Relaxed structures: Pmmn RuB2(100) on Pnma BaSi2O5(100)

4 cells of RuB2(100) on 2 of BaSi2O5(100), with [010] along [01-1]; the film is strained by −1.7% and −4.9% in the plane and +3.3% along its normal. The learned potential PET-MAD placed the film on the substrate, for up to three pairs of terminations. DFT then relaxed up to 6 Å on each side of the interface, with the rest of the substrate held and the rest of the film rigid, and the same atoms of each slab alone.

The interface (64 B, 12 Ba, 60 O, 32 Ru and 24 Si atoms), relaxed in r2SCAN+rVV10:
192
Lattice="4.5807 7.658 0 -4.5807 7.658 0 0 0 44.8" pbc="T T F"
Ba -1.319 9.575 6.702
Ba 3.262 9.575 6.702
O -3.397 8.065 7.048
O 1.184 8.065 7.048
O 1.185 3.424 7.051
O 1.185 11.082 7.051
O 0.204 5.745 8.023
O 0.204 13.403 8.023
Si 0.653 4.213 8.305
Si -3.927 7.277 8.304
Si 0.653 7.277 8.304
Si 0.653 11.871 8.305
O -0.703 3.428 8.831
O -0.7 8.063 8.833
O 3.881 8.063 8.833
O -0.703 11.086 8.831
O 1.588 4.273 9.656
O -2.988 7.214 9.653
O 1.592 7.214 9.653
O 1.588 11.931 9.656
Si -1.661 3.472 10.156
Si -1.66 8.017 10.156
Si 2.921 8.017 10.156
Si -1.661 11.13 10.156
O -2.103 9.573 10.436
O 2.478 9.573 10.436
O -1.083 4.107 11.476
O -1.083 7.38 11.476
O 3.498 7.38 11.476
O -1.083 11.765 11.476
Ba 0.996 5.744 12.046
Ba 0.996 13.401 12.046
Ba -0.996 1.914 13.222
Ba -0.996 9.572 13.222
O 1.083 3.551 13.792
O -3.498 7.936 13.792
O 1.083 7.936 13.792
O 1.083 11.209 13.792
O -2.433 5.744 14.814
O 2.148 5.744 14.814
Si 1.669 4.201 15.108
Si -2.912 7.286 15.108
Si 1.669 7.286 15.108
Si 1.669 11.859 15.108
O -1.591 3.376 15.604
O -1.591 8.111 15.604
O 2.99 8.111 15.604
O -1.591 11.034 15.604
O 0.7 4.282 16.424
O -3.881 7.205 16.424
O 0.7 7.205 16.424
O 0.7 11.94 16.424
Si -0.622 3.457 16.92
Si -0.622 8.03 16.92
Si 3.959 8.03 16.92
Si -0.622 11.115 16.92
O -0.142 1.914 17.214
O -0.142 9.572 17.214
O -1.207 4.107 18.235
O -1.207 7.38 18.235
O 3.373 7.38 18.235
O -1.207 11.765 18.235
Ba -3.287 5.743 18.806
Ba 1.294 5.744 18.806
Ba -1.294 9.572 19.981
Ba 3.287 9.572 19.981
O 1.112 3.507 20.424
O 1.184 11.248 20.499
O -3.018 7.724 20.633
O 0.992 8.158 20.752
O 0.356 5.766 21.579
O 0.215 13.388 21.73
Si 0.599 4.153 21.772
Si 0.604 11.793 21.863
Si -3.661 7.201 21.974
Si 0.805 7.282 22.051
O -0.814 3.465 22.197
O -0.745 10.947 22.27
O -0.235 0.592 22.456
O 2.144 7.086 22.965
O 1.523 4.008 23.094
O -0.231 7.77 23.222
O 1.502 11.687 23.213
O -2.682 7.006 23.277
Si -1.617 3.418 23.633
Si -1.668 10.981 23.632
Si 3.286 8.037 23.697
O -2.067 9.456 23.996
O 2.671 9.514 23.967
Si -1.593 7.923 24.106
O -1.032 4.307 24.794
O -1.169 11.855 24.836
O 3.755 7.282 24.996
Ba 1.143 5.727 25.085
Ba 1.01 13.181 25.389
O -1.477 7.351 25.594
B -1.981 3.399 27.93
Ru -1.681 7.43 27.894
B -3.089 9.181 27.91
B -0.485 5.727 27.955
B 0.401 7.228 27.956
B -3.921 7.67 27.967
B 1.759 9.568 27.969
B -1.706 11.47 27.965
B -0.844 12.947 28.007
Ru -0.61 1.679 28.055
Ru 0.502 11.24 28.12
Ru 1.672 5.5 28.17
B 0.81 2.392 29.35
Ru -0.489 4.142 29.276
B -1.711 5.88 29.29
Ru 1.821 7.968 29.311
B -0.325 8.132 29.323
Ru -1.638 9.855 29.305
B 1.965 11.985 29.344
Ru 0.675 13.735 29.29
B 1.716 3.913 29.41
B 3.13 6.241 29.393
B 4.02 7.782 29.354
B 0.575 9.67 29.385
B -1.923 3.446 30.829
B -0.547 5.691 30.81
B 0.368 7.256 30.822
Ru -1.77 7.426 30.811
B -3.984 7.608 30.828
B -3.067 9.181 30.833
B 1.746 9.529 30.837
B -1.683 11.431 30.843
B -0.768 13.005 30.843
Ru -0.621 1.689 30.872
Ru 1.675 5.504 30.924
Ru 0.529 11.257 30.901
B 0.833 2.377 32.315
B 1.748 3.938 32.327
Ru -0.473 4.141 32.314
B -1.68 5.872 32.3
B 3.129 6.214 32.324
B 4.042 7.78 32.313
Ru 1.819 7.967 32.316
B -0.317 8.116 32.301
B 0.601 9.687 32.321
Ru -1.617 9.873 32.328
B 1.982 11.959 32.318
Ru 0.68 13.716 32.32
Ru -0.606 1.683 33.779
B -1.919 3.435 33.797
Ru 1.684 5.512 33.779
B -0.541 5.706 33.795
B 0.371 7.264 33.797
Ru -1.751 7.427 33.779
B -3.976 7.62 33.795
B -3.064 9.178 33.797
B 1.75 9.535 33.795
Ru 0.539 11.256 33.779
B -1.686 11.449 33.795
B -0.774 13.007 33.797
Ru -0.471 4.141 35.236
Ru 1.819 7.97 35.236
Ru -1.617 9.884 35.236
Ru 0.674 13.713 35.236
B 0.841 2.394 35.271
B 1.752 3.957 35.271
B -1.683 5.872 35.271
B 3.131 6.223 35.271
B 4.042 7.786 35.271
B -0.304 8.138 35.271
B 0.607 9.701 35.271
B 1.986 11.967 35.271
Ru -0.597 1.687 36.789
B -1.919 3.43 36.768
Ru 1.694 5.516 36.789
B -0.526 5.722 36.754
B 0.371 7.259 36.768
Ru -1.742 7.43 36.789
B -3.961 7.636 36.754
B -3.064 9.173 36.768
B 1.764 9.551 36.754
Ru 0.548 11.259 36.789
B -1.671 11.465 36.754
B -0.774 13.002 36.768
B 0.857 2.455 38.148
B 1.708 3.93 38.148
Ru -0.486 4.163 38.05
B -2.578 4.369 38.148
B -1.728 5.844 38.148
B 3.148 6.284 38.148
B 3.998 7.759 38.148
Ru 1.804 7.992 38.05
B -0.288 8.198 38.148
B 0.563 9.673 38.148
Ru -1.631 9.907 38.05
Ru 0.659 13.736 38.05

The strained slab of Pmmn RuB2(100) alone (64 B and 32 Ru atoms), relaxed in r2SCAN+rVV10:
96
Lattice="4.5807 7.658 0 -4.5807 7.658 0 0 0 24" pbc="T T F"
B -1.941 3.397 6.882
B -0.503 5.741 6.898
B 0.349 7.227 6.882
B -3.939 7.656 6.897
B -3.086 9.141 6.882
B 1.787 9.57 6.897
B -1.648 11.485 6.897
B -0.796 12.97 6.882
Ru -0.6 1.678 7.041
Ru 1.69 5.507 7.041
Ru -1.746 7.421 7.041
Ru 0.545 11.251 7.041
Ru -0.457 4.137 8.233
Ru 1.833 7.966 8.233
Ru -1.602 9.88 8.233
Ru 0.688 13.709 8.233
B 0.846 2.4 8.293
B 1.743 3.934 8.306
B -1.692 5.848 8.306
B 3.137 6.229 8.293
B 4.033 7.763 8.306
B -0.299 8.144 8.293
B 0.598 9.677 8.306
B 1.991 11.973 8.293
Ru -0.597 1.685 9.824
B -1.9 3.437 9.773
Ru 1.693 5.514 9.824
B -0.526 5.692 9.771
B 0.39 7.266 9.773
Ru -1.742 7.429 9.824
B -3.961 7.607 9.771
B -3.046 9.18 9.773
B 1.765 9.521 9.771
Ru 0.548 11.258 9.824
B -1.671 11.436 9.771
B -0.755 13.009 9.773
B 0.857 2.382 11.256
B 1.771 3.948 11.256
Ru -0.45 4.138 11.267
B -1.664 5.862 11.256
B 3.147 6.211 11.256
B 4.062 7.777 11.256
Ru 1.84 7.967 11.267
B -0.289 8.126 11.256
B 0.626 9.691 11.256
Ru -1.595 9.881 11.267
B 2.002 11.955 11.256
Ru 0.695 13.71 11.267
Ru -0.586 1.685 12.722
B -1.898 3.436 12.739
Ru 1.705 5.514 12.722
B -0.52 5.708 12.738
B 0.392 7.265 12.739
Ru -1.731 7.428 12.722
B -3.955 7.622 12.738
B -3.044 9.18 12.739
B 1.771 9.537 12.738
Ru 0.56 11.257 12.722
B -1.665 11.451 12.738
B -0.753 13.009 12.739
B 0.862 2.396 14.213
B 1.773 3.959 14.213
Ru -0.451 4.143 14.178
B -2.574 4.31 14.213
B -1.663 5.873 14.213
B 3.152 6.225 14.213
B 4.063 7.788 14.213
Ru 1.84 7.972 14.178
B -0.283 8.139 14.213
B 0.628 9.703 14.213
Ru -1.596 9.886 14.178
Ru 0.695 13.715 14.178
Ru -0.576 1.688 15.731
B -1.898 3.431 15.711
Ru 1.714 5.517 15.731
B -0.505 5.724 15.697
B 0.392 7.26 15.711
Ru -1.721 7.432 15.731
B -3.941 7.638 15.697
B -3.043 9.175 15.711
B 1.785 9.553 15.697
Ru 0.569 11.261 15.731
B -1.65 11.467 15.697
B -0.753 13.004 15.711
Ru -0.465 4.165 16.993
Ru 1.825 7.994 16.993
Ru -1.61 9.908 16.993
Ru 0.68 13.737 16.993
B 0.878 2.456 17.09
B 1.728 3.932 17.09
B -2.557 4.371 17.09
B -1.707 5.846 17.09
B 3.168 6.285 17.09
B 4.019 7.761 17.09
B -0.267 8.2 17.09
B 0.583 9.675 17.09
